Relaxed structures from a DFT study of Si on As's site at the As core of the Frank partial of vacancy type in GaAs (F-43m)

They can include metastable forms and reference structures, such as a clean host or a free molecule. Learned potentials proposed many of the starting structures, and made any amorphous part.

Carriers that the clean core traps (308 As and 308 Ga atoms, charge +2), relaxed in r2SCAN:
616
Lattice="21.3215 -21.2769 -1.8854 20.0624 21.2769 1.9412 0 0 16.0337" pbc="T T T"
Ga 26.286 -11.044 0.032
As 26.293 -8.589 0.033
Ga 28.543 -7.631 0.011
As 33.066 -7.454 0.025
Ga 7.864 -6.647 0.042
Ga 35.271 -6.259 0.047
As 28.518 -5.221 0.022
Ga 24.011 -4.547 0.038
As 7.906 -4.174 0.029
Ga 30.557 -3.89 0.032
As 35.277 -3.735 0.046
Ga 10.264 -3.623 -0.041
Ga 3.342 -2.959 0.029
As 24.101 -2.112 0.038
Ga 29.547 -1.706 0.034
Ga 26.369 -1.234 0.019
As 3.484 -0.473 0.04
As 37.707 -0.354 0.048
As 19.104 -18.341 0.092
Ga 21.488 -17.575 0.097
As 21.582 -15.114 0.075
Ga 23.937 -14.335 0.065
Ga 16.945 -14.095 0.076
As 23.968 -11.875 0.051
As 16.999 -11.626 0.071
Ga 19.345 -10.942 0.064
Ga 12.434 -10.397 0.077
As 19.376 -8.491 0.063
As 12.443 -7.935 0.089
Ga 21.7 -7.752 0.051
Ga 14.797 -7.334 0.085
As 21.706 -5.306 0.052
As 14.813 -4.875 0.109
Ga 17.175 -4.304 0.075
Ga 37.634 -2.85 0.053
As 17.217 -1.88 0.108
Ga 19.546 -1.16 0.077
As 12.645 1.893 0.314
Ga 9.447 7.592 1.798
As 7.339 6.199 1.938
As 14.108 7.66 1.91
As 9.523 10.04 1.872
As 16.312 11.035 1.945
Ga 11.681 11.341 1.906
As 27.475 -11.794 2.046
Ga 29.694 -10.647 2.032
As 29.767 -8.182 2.036
Ga 25.15 -7.771 2.038
Ga 31.893 -6.791 2.039
As 25.152 -5.321 2.039
Ga 27.413 -4.398 2.024
As 31.89 -4.282 2.037
As 4.496 -3.835 2.031
Ga 6.882 -3.179 2.03
Ga 34.054 -2.937 2.045
As 27.73 -1.967 2.027
Ga 22.994 -1.249 2.046
As 7.158 -0.659 2.014
As 34.065 -0.309 2.039
Ga 4.791 0.314 2.018
Ga 31.875 0.99 2.028
As 22.994 1.179 2.044
Ga 25.306 1.951 2.03
As 4.922 2.818 2.003
As 32.159 3.473 2.02
Ga 7.287 3.639 1.995
Ga 34.543 4.031 2.022
As 25.311 4.358 2.023
Ga 27.657 4.927 2.02
Ga 20.862 5.313 2.03
As 34.653 6.52 2.012
As 27.733 7.361 2.004
As 20.864 7.75 1.99
Ga 30.111 7.864 2.007
Ga 23.179 8.484 1.995
Ga 16.358 8.599 1.958
As 30.13 10.324 1.999
As 23.196 10.927 1.98
Ga 25.535 11.604 1.987
Ga 18.621 11.873 1.961
As 25.563 14.052 1.977
As 18.636 14.326 1.952
Ga 20.976 15.106 1.964
As 21.037 17.565 1.957
As 22.677 -18.406 2.109
Ga 17.935 -17.487 2.094
As 25.122 -15.146 2.076
As 18.061 -15.007 2.08
Ga 20.42 -14.274 2.078
Ga 27.463 -14.291 2.057
As 20.477 -11.81 2.067
As 13.547 -11.331 2.069
Ga 22.811 -11.043 2.056
Ga 15.895 -10.704 2.072
As 22.839 -8.586 2.052
As 15.917 -8.245 2.073
As 8.967 -7.555 2.054
Ga 18.266 -7.61 2.066
Ga 11.316 -6.946 2.062
As 18.286 -5.17 2.071
As 11.314 -4.445 2.065
Ga 20.605 -4.449 2.058
Ga 13.678 -3.905 2.088
As 20.681 -2.011 2.062
As 13.583 -1.421 2.097
Ga 16.032 -1.032 2.095
Ga 38.944 0.457 2.051
As 16.161 1.36 2.107
Ga 18.467 2.117 2.073
As 18.57 4.542 2.051
Ga 14.047 5.274 2.119
As 11.598 4.794 2.465
As 10.854 6.889 3.648
Ga 12.904 8.292 3.883
As 12.893 10.719 3.912
Ga 15.134 11.781 3.946
As 15.147 14.254 3.938
As 17.498 17.601 3.946
As 19.962 20.878 3.949
Ga 26.272 -11.045 4.048
As 26.282 -8.587 4.045
As 12.445 -7.927 4.041
Ga 28.517 -7.597 4.028
As 33.077 -7.478 4.038
As 28.503 -5.198 4.035
Ga 24.013 -4.547 4.044
Ga 30.555 -3.888 4.038
As 35.278 -3.739 4.047
Ga 3.344 -2.962 4.028
As 24.104 -2.114 4.048
Ga 29.547 -1.704 4.017
Ga 26.372 -1.235 4.04
As 3.491 -0.476 4.001
Ga 1.151 0.398 3.997
As 30.537 0.494 4.036
Ga 35.356 0.514 4.035
As 26.405 1.145 4.042
Ga 21.862 2.023 4.04
As 8.419 2.597 4.02
As 35.617 3.046 4.031
Ga 10.791 3.174 4.025
Ga 3.742 3.658 4.011
As 28.743 4.116 4.042
As 21.929 4.456 4.043
Ga 31.13 4.477 4.036
Ga 24.239 5.195 4.044
Ga 17.493 5.393 4.049
As 31.216 6.937 4.016
Ga 33.578 7.483 4.018
As 24.284 7.625 4.001
As 17.468 7.813 3.984
Ga 26.624 8.279 3.987
Ga 19.766 8.607 3.994
As 26.651 10.715 3.986
As 19.761 11.049 3.972
Ga 29.026 11.256 3.999
Ga 22.088 11.804 3.981
As 22.121 14.258 3.971
Ga 24.473 14.967 3.982
Ga 17.466 15.133 3.953
Ga 19.865 18.401 3.957
As 19.104 -18.342 4.103
Ga 21.489 -17.58 4.111
As 21.578 -15.118 4.086
Ga 23.931 -14.34 4.078
Ga 16.941 -14.101 4.08
As 23.958 -11.877 4.063
As 16.997 -11.632 4.071
Ga 19.343 -10.945 4.069
Ga 12.439 -10.388 4.057
As 19.376 -8.493 4.065
Ga 21.7 -7.754 4.056
Ga 14.798 -7.327 4.063
Ga 7.855 -6.647 4.059
Ga 35.274 -6.264 4.054
As 21.709 -5.308 4.056
As 14.812 -4.867 4.064
Ga 17.176 -4.306 4.073
As 7.886 -4.172 4.063
Ga 37.634 -2.85 4.061
As 17.22 -1.883 4.061
Ga 19.547 -1.156 4.05
As 37.705 -0.354 4.052
Ga 8.205 0.078 4.148
As 19.551 1.275 4.079
Ga 15.062 2.198 4.105
As 15.223 4.569 4.094
Ga 10.25 -3.657 4.172
Ga 12.644 -0.678 4.332
As 12.689 1.772 4.573
As 10.305 -1.239 4.832
Ga 28.619 1.825 4.795
As 9.625 9.83 5.838
As 7.386 6.145 5.918
Ga 9.644 7.268 5.868
As 14.022 7.607 5.931
Ga 11.689 11.303 5.923
Ga 27.494 -14.322 6.049
As 27.493 -11.816 6.034
Ga 29.729 -10.694 5.951
As 29.778 -8.214 6
Ga 25.145 -7.765 6.047
Ga 31.892 -6.795 6.034
As 25.151 -5.315 6.049
Ga 27.41 -4.387 6.04
As 31.889 -4.282 6.042
As 4.449 -3.862 6.042
As 27.748 -1.96 6.039
Ga 22.974 -1.26 6.048
As 34.125 -0.341 6.047
Ga 4.64 0.334 6.037
Ga 31.935 0.868 6.037
As 22.945 1.168 6.041
Ga 25.228 1.91 6.033
As 4.959 2.816 6.018
As 32.156 3.409 6.028
Ga 7.378 3.618 6.046
Ga 34.527 4.021 6.033
As 25.353 4.339 6.029
Ga 27.683 5.06 6.024
Ga 20.829 5.303 6.048
As 34.649 6.511 6.024
As 27.718 7.458 6.011
As 20.869 7.741 5.999
Ga 30.114 7.884 6.013
Ga 23.183 8.483 6.003
Ga 16.289 8.556 5.976
As 30.136 10.339 6.006
As 23.194 10.924 5.988
As 16.295 11.005 5.957
Ga 25.538 11.582 5.995
Ga 18.606 11.858 5.973
As 25.559 14.036 5.989
As 18.629 14.315 5.961
Ga 20.971 15.099 5.971
As 21.036 17.561 5.961
As 22.69 -18.407 6.118
Ga 17.931 -17.487 6.101
As 25.137 -15.15 6.076
As 18.056 -15.006 6.087
Ga 20.413 -14.273 6.085
As 20.472 -11.809 6.074
As 13.536 -11.312 6.074
Ga 22.805 -11.04 6.064
Ga 15.892 -10.714 6.069
As 22.836 -8.583 6.06
As 15.913 -8.26 6.057
As 8.967 -7.581 6.061
Ga 18.261 -7.622 6.068
Ga 11.35 -7.103 6.076
As 18.284 -5.184 6.066
As 11.402 -4.673 6.078
Ga 20.601 -4.457 6.059
Ga 13.744 -4.05 6.116
Ga 6.811 -3.198 6.063
Ga 34.068 -2.955 6.052
As 20.656 -2.021 6.057
Ga 16.207 -1.034 6.104
As 6.886 -0.669 6.08
Ga 38.951 0.454 6.059
Ga 18.441 2.116 6.096
As 11.938 3.77 6.141
As 18.523 4.543 6.079
Ga 13.995 5.194 6.072
As 13.864 -1.611 6.202
As 16.111 1.373 6.154
Ga 28.619 1.826 7.267
As 10.322 -1.221 7.354
As 10.903 6.616 7.821
Ga 12.811 8.208 7.93
As 12.887 10.664 7.929
As 15.143 14.245 7.949
Ga 26.282 -11.044 8.035
As 26.287 -8.588 8.044
Ga 28.536 -7.627 8.013
As 33.071 -7.473 8.042
As 28.512 -5.218 8.032
Ga 30.554 -3.891 8.045
Ga 10.26 -3.661 7.985
Ga 3.339 -2.965 8.048
As 24.105 -2.113 8.047
Ga 29.547 -1.706 8.049
Ga 26.371 -1.231 8.033
Ga 8.26 0.128 7.984
Ga 1.145 0.398 8.037
As 30.534 0.494 8.036
As 26.406 1.149 8.026
As 35.615 3.043 8.037
Ga 3.764 3.653 8.014
As 28.742 4.12 8.01
As 21.937 4.45 8.042
Ga 31.13 4.478 8.016
Ga 24.243 5.191 8.016
As 31.215 6.938 8.016
Ga 33.573 7.496 8.021
As 24.278 7.62 8.013
As 17.451 7.788 7.984
Ga 26.619 8.27 8.032
Ga 19.753 8.586 7.993
As 26.641 10.702 8.011
As 19.751 11.032 7.979
Ga 29.012 11.239 8.009
Ga 15.118 11.764 7.955
Ga 22.077 11.789 7.989
As 22.105 14.242 7.979
Ga 24.452 14.945 7.987
Ga 17.463 15.13 7.962
As 17.5 17.6 7.954
Ga 19.871 18.403 7.964
As 19.986 20.88 7.956
As 19.101 -18.34 8.107
Ga 21.485 -17.576 8.11
As 21.578 -15.113 8.087
Ga 23.932 -14.334 8.073
Ga 16.942 -14.095 8.089
As 23.963 -11.873 8.063
As 16.995 -11.627 8.079
Ga 19.341 -10.945 8.077
Ga 12.429 -10.411 8.093
As 19.374 -8.494 8.072
As 12.444 -7.954 8.103
Ga 21.696 -7.753 8.064
Ga 14.815 -7.409 8.078
Ga 7.857 -6.659 8.061
Ga 35.271 -6.266 8.064
As 21.706 -5.307 8.062
As 14.853 -4.979 8.085
Ga 24.009 -4.546 8.052
Ga 17.197 -4.339 8.083
As 7.896 -4.189 8.051
As 35.277 -3.74 8.064
Ga 37.634 -2.852 8.07
As 17.262 -1.918 8.104
Ga 19.578 -1.177 8.085
Ga 12.628 -0.689 8.126
As 3.479 -0.478 8.063
As 37.705 -0.356 8.065
Ga 35.355 0.512 8.06
As 19.601 1.254 8.061
Ga 21.896 2.017 8.058
As 8.577 2.681 8.067
As 15.086 4.541 8.139
Ga 17.391 5.362 8.078
Ga 15.002 2.147 8.223
Ga 10.931 3.601 8.442
As 12.639 1.664 8.972
Ga 9.561 7.451 9.698
As 7.391 6.155 9.935
As 14.095 7.671 9.936
As 9.569 9.939 9.855
Ga 11.685 11.314 9.918
Ga 27.464 -14.296 10.023
As 27.475 -11.799 10.039
Ga 29.698 -10.66 9.981
As 29.768 -8.192 10.023
Ga 31.891 -6.795 10.044
Ga 27.409 -4.396 10.037
As 31.888 -4.285 10.049
As 27.726 -1.965 10.043
Ga 4.786 0.307 10.042
Ga 31.872 0.99 10.045
Ga 25.321 1.949 10.047
As 4.982 2.807 10.03
As 32.157 3.472 10.036
Ga 7.392 3.594 10.043
Ga 34.54 4.03 10.038
As 25.314 4.356 10.037
Ga 27.658 4.924 10.035
Ga 20.839 5.307 10.039
As 34.651 6.518 10.027
As 27.731 7.357 10.02
As 20.852 7.743 10.009
Ga 30.109 7.858 10.023
Ga 23.17 8.478 10.013
Ga 16.347 8.591 9.986
As 30.125 10.316 10.015
As 23.188 10.92 9.998
As 16.311 11.028 9.965
Ga 25.529 11.595 10.005
Ga 18.617 11.868 9.98
As 25.555 14.043 9.994
As 18.634 14.321 9.97
Ga 20.973 15.101 9.982
As 21.034 17.561 9.975
As 22.678 -18.406 10.116
Ga 17.931 -17.484 10.109
As 25.121 -15.148 10.072
As 18.057 -15.002 10.096
Ga 20.417 -14.271 10.092
As 20.472 -11.807 10.083
As 13.547 -11.338 10.087
Ga 22.808 -11.041 10.069
Ga 15.899 -10.723 10.091
As 22.834 -8.583 10.068
As 15.924 -8.275 10.092
Ga 25.146 -7.769 10.05
As 8.955 -7.576 10.072
Ga 18.27 -7.629 10.083
Ga 11.305 -6.985 10.079
As 25.147 -5.319 10.055
As 18.3 -5.191 10.085
As 11.315 -4.496 10.084
Ga 20.615 -4.46 10.075
Ga 13.723 -4.147 10.078
As 4.486 -3.849 10.05
Ga 6.871 -3.201 10.06
Ga 34.052 -2.938 10.059
As 20.703 -2.023 10.076
As 13.712 -1.74 10.079
Ga 23.011 -1.254 10.062
Ga 16.098 -1.094 10.087
As 7.131 -0.693 10.059
As 34.063 -0.31 10.055
Ga 38.941 0.457 10.068
As 23.017 1.173 10.057
As 16.274 1.303 10.087
Ga 18.549 2.102 10.07
As 18.541 4.529 10.055
Ga 13.996 5.293 10.185
As 11.601 4.717 10.726
As 12.781 1.475 11.446
As 10.829 6.884 11.698
Ga 12.896 8.268 11.923
As 12.889 10.7 11.938
Ga 26.273 -11.044 12.047
Ga 28.52 -7.604 12.023
As 28.503 -5.203 12.043
Ga 30.552 -3.888 12.049
Ga 3.339 -2.966 12.045
Ga 29.544 -1.704 12.03
As 3.484 -0.481 12.02
Ga 1.147 0.398 12.012
Ga 15.109 2.12 12.024
As 35.615 3.048 12.047
Ga 3.745 3.655 12.006
As 21.93 4.452 12.046
As 31.213 6.933 12.033
Ga 33.576 7.478 12.036
As 24.282 7.62 12.016
As 17.45 7.785 12.006
Ga 26.621 8.271 12.003
Ga 19.751 8.591 12.016
As 26.644 10.705 12.002
As 19.751 11.035 11.991
Ga 29.018 11.24 12.016
Ga 15.129 11.77 11.965
Ga 22.079 11.793 12
As 15.144 14.245 11.957
As 22.113 14.248 11.989
Ga 24.464 14.955 12
Ga 17.463 15.128 11.971
As 17.495 17.596 11.964
Ga 19.862 18.398 11.974
As 19.958 20.875 11.966
As 19.101 -18.34 12.115
Ga 21.484 -17.578 12.117
As 21.578 -15.115 12.096
Ga 23.933 -14.337 12.081
Ga 16.942 -14.099 12.103
As 23.959 -11.875 12.072
As 16.997 -11.63 12.101
Ga 19.343 -10.945 12.091
Ga 12.437 -10.398 12.076
As 26.282 -8.586 12.054
As 19.375 -8.493 12.092
As 12.447 -7.941 12.062
Ga 21.7 -7.755 12.078
As 33.071 -7.47 12.052
Ga 14.813 -7.381 12.098
Ga 7.854 -6.654 12.077
Ga 35.272 -6.263 12.069
As 21.708 -5.309 12.083
As 14.842 -4.943 12.103
Ga 24.013 -4.55 12.066
Ga 17.193 -4.335 12.087
As 7.889 -4.18 12.085
As 35.276 -3.738 12.062
Ga 37.632 -2.85 12.077
As 24.104 -2.116 12.074
As 17.26 -1.914 12.071
Ga 19.576 -1.171 12.065
Ga 26.373 -1.239 12.063
Ga 12.689 -0.853 12.116
As 37.703 -0.354 12.069
As 30.534 0.493 12.054
Ga 35.354 0.515 12.051
As 26.401 1.142 12.068
As 19.595 1.26 12.086
Ga 21.892 2.019 12.054
As 8.552 2.584 12.096
As 28.741 4.111 12.059
As 15.2 4.505 12.112
Ga 31.128 4.474 12.054
Ga 24.238 5.191 12.055
Ga 17.468 5.36 12.069
Ga 10.254 -3.667 12.185
Ga 8.22 0.084 12.162
Ga 11.026 2.969 12.336
As 10.33 -1.238 12.803
Ga 28.616 1.822 12.819
Ga 9.507 7.366 13.789
As 9.585 9.892 13.834
As 7.325 6.153 13.912
Ga 11.683 11.315 13.934
As 27.48 -11.801 14.047
Ga 29.703 -10.663 13.967
As 29.771 -8.191 14.013
Ga 31.888 -6.782 14.048
Ga 4.646 0.337 14.045
As 4.937 2.82 14.016
As 32.156 3.409 14.046
Ga 7.344 3.615 14.04
As 25.35 4.337 14.043
Ga 27.68 5.057 14.04
As 34.65 6.511 14.043
As 13.992 7.513 13.962
As 27.716 7.454 14.028
As 20.875 7.741 14.013
Ga 30.111 7.878 14.031
Ga 16.261 8.519 13.999
Ga 23.187 8.483 14.018
As 30.134 10.332 14.023
As 23.194 10.923 14.005
As 16.281 10.978 13.976
Ga 25.538 11.58 14.013
Ga 18.595 11.843 13.99
As 25.558 14.032 14.006
As 18.622 14.304 13.979
Ga 20.965 15.093 13.988
As 21.032 17.556 13.978
As 22.674 -18.405 14.127
Ga 17.934 -17.486 14.119
As 25.122 -15.145 14.089
As 18.061 -15.006 14.107
Ga 20.42 -14.273 14.102
Ga 27.469 -14.299 14.061
As 20.477 -11.809 14.094
As 13.537 -11.31 14.095
Ga 22.811 -11.043 14.082
Ga 15.892 -10.707 14.106
As 22.84 -8.585 14.08
As 15.91 -8.251 14.114
Ga 25.151 -7.77 14.065
As 8.971 -7.58 14.078
Ga 18.26 -7.617 14.097
Ga 11.352 -7.097 14.09
As 25.154 -5.32 14.069
As 18.279 -5.178 14.104
As 11.404 -4.667 14.096
Ga 20.598 -4.454 14.086
Ga 27.417 -4.398 14.058
As 31.886 -4.272 14.056
Ga 13.744 -4.04 14.106
As 4.458 -3.853 14.058
Ga 6.821 -3.18 14.082
Ga 34.068 -2.951 14.067
As 20.651 -2.018 14.093
As 27.749 -1.968 14.06
As 13.874 -1.602 14.098
Ga 22.97 -1.259 14.075
Ga 16.221 -1.047 14.087
As 6.905 -0.643 14.103
As 34.125 -0.338 14.064
Ga 38.95 0.455 14.074
Ga 31.933 0.868 14.055
As 22.937 1.168 14.075
As 16.145 1.357 14.094
Ga 25.223 1.908 14.06
Ga 18.461 2.114 14.073
Ga 34.527 4.021 14.051
As 18.548 4.539 14.081
Ga 14.022 5.077 14.148
Ga 20.846 5.302 14.055
As 12.056 3.513 14.531
As 10.355 -1.196 15.324
Ga 28.617 1.826 15.291
As 10.66 6.926 15.84
Ga 12.665 -0.507 15.923
As 12.87 10.667 15.945
Ga 8.319 0.198 15.973
Ga 1.146 0.399 16.05
As 26.403 1.147 16.05
Ga 3.737 3.659 16.013
As 28.74 4.121 16.029
Ga 31.129 4.479 16.034
Ga 24.245 5.19 16.032
As 31.215 6.938 16.035
Ga 33.574 7.497 16.041
As 24.281 7.62 16.028
As 17.474 7.806 15.995
Ga 12.834 8.214 15.952
Ga 26.621 8.27 16.049
Ga 19.772 8.601 16.006
As 26.643 10.704 16.028
As 19.759 11.042 15.995
Ga 29.014 11.24 16.026
Ga 15.112 11.762 15.97
Ga 22.085 11.797 16.006
As 15.138 14.244 15.964
As 22.11 14.25 15.996
Ga 24.459 14.954 16.003
Ga 17.46 15.128 15.978
As 17.498 17.599 15.97
Ga 19.869 18.402 15.98
As 19.984 20.88 15.972
As 30.534 0.494 16.054
Ga 35.357 0.513 16.077
As 19.55 1.271 16.093
Ga 21.861 2.02 16.084
Ga 15.048 2.136 16.136
As 8.546 2.848 16.075
As 35.618 3.044 16.055
As 21.939 4.452 16.058
Ga 17.475 5.389 16.092
Ga 10.572 4.478 16.212
As 15.217 4.529 16.162
